Relaxed structures from a DFT study of Au on C's site in SiC (P63mc); 4H polytype, hexagonal (h) C site

They can include metastable forms, forms that only their symmetry keeps from distorting, and reference structures, such as a clean host or a free molecule. Many lattices were held, and may come from another functional.

A supercell with the defect (1 Au, 35 C and 36 Si atoms, charge +3), relaxed in r2SCAN:
72
Lattice="9.228 0 0 4.614 7.9917 0 0 0 10.0714" pbc="T T T"
Si 4.615 2.656 0.007
Si 6.159 5.331 0.007
Si 12.299 5.331 0.007
C 1.568 2.679 1.84
C 7.663 2.68 1.84
C 4.615 7.958 1.84
C 6.153 -0.001 1.893
C 4.615 2.666 1.888
C 3.079 5.326 1.888
C 6.151 5.326 1.888
C 9.229 5.328 1.893
C 7.691 7.991 1.893
Si 9.229 1.775 2.059
Si 3.089 1.77 2.493
Si 6.141 1.77 2.492
Si 4.615 4.439 2.507
Si 7.689 4.453 2.493
Si 10.769 4.452 2.492
Si 6.163 7.095 2.492
Si 9.229 7.103 2.517
Si 12.294 7.095 2.492
C 3.1 1.766 4.401
C 6.13 1.766 4.398
Au 9.229 1.775 4.369
C 4.615 4.439 4.41
C 7.688 4.464 4.401
C 10.77 4.464 4.398
C 6.173 7.088 4.398
C 9.229 7.103 4.41
C 12.285 7.088 4.401
Si 4.616 2.674 5.047
Si 3.086 5.321 5.047
Si 6.143 5.322 5.047
Si 9.229 5.347 5.054
Si 7.708 7.981 5.054
Si 10.75 7.981 5.054
Si 1.852 2.844 5.183
Si 7.378 2.844 5.182
Si 4.615 7.629 5.183
C 4.615 2.663 6.926
C 3.077 5.327 6.926
C 6.154 5.327 6.926
C 9.229 5.332 6.922
C 7.696 7.988 6.922
C 10.762 7.989 6.922
C 1.554 2.672 6.969
C 7.676 2.671 6.969
C 4.615 7.974 6.969
Si 1.564 0.873 7.562
Si 4.615 0.883 7.567
Si 7.666 0.873 7.562
Si 3.111 3.571 7.594
Si 6.119 3.571 7.594
Si 9.229 3.58 7.562
Si 4.615 6.176 7.594
Si 7.695 6.217 7.567
Si 10.764 6.217 7.567
C 1.543 0.885 9.438
C 7.687 0.885 9.438
C 9.229 3.556 9.438
C 4.615 0.888 9.452
C 3.095 3.562 9.455
C 6.135 3.562 9.455
C 4.615 6.194 9.455
C 7.69 6.215 9.452
C 10.768 6.215 9.452
Si 1.56 2.675 10.003
Si 7.671 2.675 10.003
Si 4.615 7.968 10.003
Si 9.229 5.334 10.07
Si 7.697 7.988 10.07
Si 10.761 7.988 10.07

A supercell with the defect (1 Au, 127 C and 128 Si atoms, charge +3), relaxed in r2SCAN:
256
Lattice="12.304 0 0 6.152 10.6556 0 0 0 20.1428" pbc="T T T"
C 1.567 2.681 1.834
C 10.737 2.682 1.836
C 6.153 10.621 1.837
C 3.075 -0.001 1.889
C 6.152 -0.001 1.884
C 9.228 0 1.888
C 4.617 2.667 1.877
C 7.687 2.668 1.877
C 3.08 5.328 1.877
C 6.152 5.327 1.88
C 9.223 5.329 1.878
C 12.303 5.327 1.889
C 4.616 7.987 1.877
C 7.688 7.987 1.878
C 10.766 7.991 1.884
C 13.842 7.992 1.884
Si 12.305 1.777 2.068
Si 3.096 1.774 2.487
Si 6.153 1.774 2.499
Si 9.209 1.775 2.488
Si 4.619 4.443 2.504
Si 7.686 4.443 2.505
Si 10.758 4.459 2.491
Si 13.85 4.458 2.488
Si 6.153 7.099 2.505
Si 9.23 7.105 2.503
Si 12.304 7.111 2.511
Si 15.379 7.105 2.499
Si 7.702 9.751 2.491
Si 10.772 9.765 2.511
Si 13.837 9.765 2.511
Si 16.907 9.752 2.488
C 3.117 1.771 4.401
C 6.154 1.767 4.401
C 9.191 1.771 4.401
Au 12.307 1.778 4.388
C 4.621 4.445 4.409
C 7.689 4.445 4.409
C 10.748 4.476 4.404
C 13.859 4.478 4.401
C 6.155 7.101 4.409
C 9.236 7.109 4.403
C 12.305 7.106 4.409
C 15.373 7.111 4.401
C 7.712 9.734 4.405
C 16.896 9.737 4.401
C 10.768 9.767 4.409
C 13.842 9.768 4.409
Si 4.666 2.68 5.05
Si 7.64 2.682 5.05
Si 6.154 5.329 5.045
Si 3.114 5.365 5.049
Si 9.195 5.368 5.045
Si 4.603 7.94 5.049
Si 7.708 7.943 5.045
Si 10.771 7.994 5.042
Si 13.836 7.996 5.042
Si 12.304 10.648 5.042
Si 12.302 5.351 5.054
Si 9.247 10.642 5.054
Si 15.36 10.643 5.054
Si 1.871 2.856 5.184
Si 10.434 2.855 5.184
Si 6.152 10.272 5.184
C 6.152 0 6.923
C 4.619 2.666 6.93
C 7.686 2.667 6.93
C 3.08 5.331 6.929
C 6.152 5.328 6.928
C 9.225 5.332 6.927
C 12.304 5.332 6.925
C 4.614 7.987 6.929
C 7.692 7.987 6.927
C 10.766 7.992 6.923
C 13.842 7.992 6.923
C 9.232 10.654 6.925
C 15.377 10.654 6.925
C 1.557 2.675 6.973
C 10.75 2.674 6.971
C 6.153 10.637 6.97
Si 1.562 0.874 7.583
Si 4.622 0.885 7.57
Si 7.682 0.886 7.57
Si 10.742 0.874 7.583
Si 3.117 3.575 7.613
Si 6.151 3.557 7.578
Si 9.186 3.577 7.611
Si 12.304 3.579 7.584
Si 4.618 6.213 7.578
Si 7.686 6.213 7.576
Si 10.763 6.224 7.57
Si 13.844 6.223 7.57
Si 6.153 8.831 7.611
Si 9.234 8.873 7.57
Si 12.303 8.879 7.566
Si 15.374 8.873 7.57
C 12.302 8.878 9.449
C 1.537 0.886 9.454
C 4.613 0.887 9.452
C 7.688 0.887 9.452
C 10.764 0.886 9.454
C 3.081 3.554 9.474
C 6.15 3.551 9.457
C 9.221 3.554 9.473
C 12.303 3.551 9.454
C 4.613 6.214 9.457
C 7.688 6.214 9.456
C 10.764 6.214 9.452
C 13.841 6.214 9.452
C 6.151 8.871 9.472
C 9.226 8.878 9.452
C 15.379 8.878 9.452
Si 0 -0.001 10.089
Si 1.538 2.664 10.09
Si 4.62 2.659 10.093
Si 7.683 2.66 10.093
Si 10.765 2.664 10.089
Si 6.152 5.327 10.089
Si 9.227 5.335 10.093
Si 12.303 5.332 10.086
Si 15.379 5.335 10.093
Si 7.696 7.987 10.093
Si 10.767 7.992 10.082
Si 13.839 7.992 10.082
Si 16.911 7.987 10.093
Si 9.232 10.652 10.086
Si 12.303 10.653 10.082
Si 15.375 10.653 10.086
C 0 0 11.963
C 3.077 0 11.962
C 6.152 0 11.96
C 9.228 0 11.962
C 1.538 2.664 11.963
C 4.616 2.663 11.967
C 7.689 2.663 11.966
C 10.766 2.664 11.963
C 3.076 5.33 11.967
C 6.152 5.328 11.965
C 9.228 5.329 11.966
C 12.304 5.328 11.962
C 4.613 7.991 11.966
C 7.692 7.991 11.966
C 10.767 7.992 11.96
C 13.842 7.992 11.96
Si 3.078 1.776 12.595
Si 6.153 1.774 12.597
Si 9.228 1.776 12.594
Si 12.305 1.777 12.594
Si 4.615 4.441 12.597
Si 7.691 4.441 12.596
Si 10.767 4.442 12.594
Si 13.843 4.442 12.595
Si 6.153 7.104 12.597
Si 9.231 7.106 12.597
Si 12.305 7.106 12.593
Si 15.379 7.106 12.597
Si 7.692 9.768 12.594
Si 10.768 9.768 12.593
Si 13.842 9.768 12.593
Si 16.918 9.768 12.594
C 3.079 1.777 14.482
C 6.155 1.776 14.483
C 9.23 1.777 14.482
C 12.306 1.778 14.482
C 4.616 4.442 14.484
C 7.692 4.442 14.484
C 10.769 4.443 14.482
C 13.844 4.443 14.482
C 6.154 7.106 14.484
C 9.232 7.107 14.483
C 12.306 7.107 14.482
C 15.381 7.107 14.483
C 7.693 9.77 14.482
C 10.769 9.769 14.482
C 13.843 9.769 14.482
C 16.92 9.77 14.482
Si 0.001 0 15.097
Si 3.079 0 15.099
Si 6.153 0 15.104
Si 9.227 0 15.099
Si 1.54 2.666 15.096
Si 4.617 2.664 15.1
Si 7.69 2.664 15.1
Si 10.766 2.666 15.096
Si 3.077 5.331 15.1
Si 6.153 5.329 15.103
Si 9.23 5.331 15.1
Si 12.305 5.331 15.099
Si 4.614 7.992 15.1
Si 7.693 7.992 15.1
Si 10.768 7.993 15.104
Si 13.843 7.993 15.104
C 6.153 0 16.993
C 1.541 2.666 16.986
C 4.617 2.662 16.988
C 7.688 2.663 16.988
C 10.765 2.666 16.987
C 6.153 5.328 16.991
C 9.229 5.331 16.988
C 12.304 5.332 16.988
C 15.38 5.331 16.988
C 7.693 7.991 16.988
C 10.767 7.993 16.993
C 13.842 7.993 16.993
C 16.916 7.991 16.988
C 6.153 10.654 16.987
C 9.232 10.654 16.988
C 15.378 10.654 16.988
Si 1.542 0.885 17.594
Si 4.615 0.887 17.613
Si 7.688 0.887 17.613
Si 10.761 0.885 17.595
Si 3.083 3.556 17.596
Si 6.152 3.552 17.611
Si 9.22 3.556 17.597
Si 12.304 3.557 17.594
Si 4.614 6.215 17.611
Si 7.689 6.215 17.611
Si 10.765 6.217 17.613
Si 13.842 6.217 17.613
Si 6.152 8.871 17.597
Si 9.229 8.878 17.613
Si 12.304 8.879 17.617
Si 15.378 8.878 17.613
C 1.54 0.884 19.498
C 4.613 0.887 19.515
C 7.688 0.887 19.515
C 10.761 0.885 19.499
C 3.091 3.56 19.495
C 6.15 3.552 19.51
C 9.21 3.56 19.496
C 12.302 3.555 19.498
C 4.614 6.213 19.51
C 7.687 6.213 19.511
C 10.764 6.215 19.515
C 13.841 6.214 19.515
C 6.151 8.859 19.497
C 9.226 8.877 19.515
C 12.302 8.878 19.516
C 15.378 8.878 19.515
Si 1.56 2.677 20.051
Si 4.62 2.663 20.121
Si 7.682 2.664 20.121
Si 10.743 2.677 20.052
Si 3.079 5.333 20.121
Si 6.151 5.327 20.125
Si 9.224 5.334 20.122
Si 12.303 5.334 20.123
Si 4.61 7.984 20.122
Si 7.693 7.984 20.122
Si 10.767 7.992 20.13
Si 13.839 7.992 20.129
Si 6.152 10.629 20.052
Si 9.233 10.651 20.123
Si 12.303 10.653 20.129
Si 15.374 10.652 20.123

A supercell with the defect (1 Au, 35 C and 36 Si atoms, charge +3), relaxed in HSE06 with r2SCAN's correction to the forces for the k-mesh:
72
Lattice="9.2062 0 0 4.6031 7.9728 0 0 0 10.0483" pbc="T T T"
Si 4.601 2.649 0.004
Si 6.141 5.317 0.004
Si 12.266 5.317 0.004
C 1.565 2.674 1.832
C 7.644 2.674 1.833
C 4.604 7.939 1.833
C 3.07 -0.001 1.885
C 6.138 0 1.885
C 4.604 2.66 1.881
C 3.072 5.314 1.881
C 6.136 5.314 1.881
C 9.207 5.316 1.885
Si 9.21 1.774 2.029
Si 3.084 1.769 2.484
Si 6.129 1.769 2.483
Si 4.607 4.432 2.498
Si 7.674 4.445 2.483
Si 10.745 4.445 2.483
Si 6.151 7.081 2.483
Si 9.21 7.089 2.507
Si 12.268 7.082 2.484
Au 9.213 1.778 4.344
C 3.096 1.768 4.386
C 6.124 1.768 4.384
C 4.61 4.436 4.396
C 7.676 4.46 4.387
C 10.749 4.459 4.384
C 6.164 7.079 4.384
C 9.213 7.093 4.395
C 12.262 7.08 4.386
Si 4.607 2.671 5.03
Si 3.081 5.313 5.03
Si 6.132 5.315 5.03
Si 9.21 5.339 5.039
Si 7.692 7.967 5.039
Si 10.727 7.967 5.039
Si 1.852 2.843 5.17
Si 7.36 2.843 5.171
Si 4.607 7.613 5.17
C 4.605 2.657 6.904
C 3.069 5.316 6.904
C 6.14 5.316 6.905
C 9.208 5.321 6.903
C 7.678 7.97 6.903
C 10.737 7.971 6.903
C 1.551 2.667 6.952
C 7.659 2.666 6.952
C 4.605 7.957 6.952
Si 1.558 0.87 7.541
Si 4.602 0.88 7.545
Si 7.646 0.87 7.541
Si 9.205 3.57 7.541
Si 7.674 6.201 7.545
Si 10.736 6.201 7.545
Si 3.102 3.561 7.573
Si 6.102 3.562 7.573
Si 4.602 6.16 7.573
C 1.533 0.879 9.414
C 4.598 0.882 9.426
C 7.662 0.879 9.414
C 9.201 3.543 9.414
C 3.083 3.551 9.429
C 6.112 3.55 9.429
C 4.598 6.173 9.429
C 7.666 6.196 9.426
C 10.736 6.196 9.426
Si 1.555 2.668 9.974
Si 7.647 2.669 9.974
Si 9.204 5.32 10.043
Si 4.6 7.945 9.974
Si 7.675 7.968 10.043
Si 10.732 7.968 10.043

A supercell with the defect (1 Au, 35 C and 36 Si atoms, charge +3), relaxed in PBEsol with r2SCAN's correction to the forces for the k-mesh:
72
Lattice="9.2371 0 0 4.6185 7.9995 0 0 0 10.0796" pbc="T T T"
Si 4.616 2.657 0.004
Si 6.162 5.335 0.004
Si 12.306 5.335 0.003
C 1.572 2.684 1.838
C 7.667 2.685 1.838
C 4.619 7.962 1.838
C 3.081 -0.001 1.89
C 6.158 -0.001 1.89
C 4.619 2.669 1.886
C 3.082 5.332 1.886
C 6.157 5.332 1.886
C 9.238 5.334 1.89
Si 9.24 1.78 2.049
Si 3.094 1.775 2.491
Si 6.149 1.775 2.491
Si 4.622 4.446 2.505
Si 7.7 4.46 2.491
Si 10.781 4.459 2.49
Si 6.172 7.105 2.49
Si 9.241 7.113 2.515
Si 12.309 7.105 2.491
C 3.11 1.773 4.399
C 6.143 1.773 4.395
Au 9.245 1.783 4.363
C 4.626 4.451 4.408
C 7.704 4.478 4.397
C 10.785 4.477 4.395
C 6.188 7.104 4.395
C 9.245 7.118 4.408
C 12.302 7.103 4.398
Si 4.624 2.682 5.047
Si 3.093 5.331 5.047
Si 6.152 5.332 5.047
Si 9.241 5.357 5.053
Si 7.719 7.994 5.054
Si 10.764 7.994 5.054
Si 1.858 2.853 5.185
Si 7.388 2.853 5.184
Si 4.623 7.64 5.186
C 4.62 2.665 6.926
C 3.079 5.334 6.926
C 6.161 5.334 6.926
C 9.239 5.339 6.924
C 7.704 7.996 6.925
C 10.773 7.997 6.924
C 1.554 2.674 6.976
C 7.686 2.674 6.976
C 4.62 7.984 6.976
Si 1.563 0.872 7.565
Si 4.617 0.882 7.569
Si 7.672 0.873 7.565
Si 3.112 3.573 7.595
Si 6.123 3.573 7.595
Si 9.236 3.582 7.565
Si 4.617 6.18 7.595
Si 7.7 6.222 7.569
Si 10.772 6.222 7.568
C 1.538 0.881 9.444
C 7.687 0.882 9.444
C 9.231 3.556 9.444
C 4.612 0.885 9.456
C 3.093 3.562 9.459
C 6.132 3.562 9.46
C 4.613 6.194 9.459
C 7.691 6.216 9.455
C 10.772 6.217 9.455
Si 1.557 2.676 10.006
Si 7.675 2.677 10.006
Si 4.615 7.974 10.006
Si 9.234 5.338 10.075
Si 7.701 7.994 10.075
Si 10.768 7.994 10.075
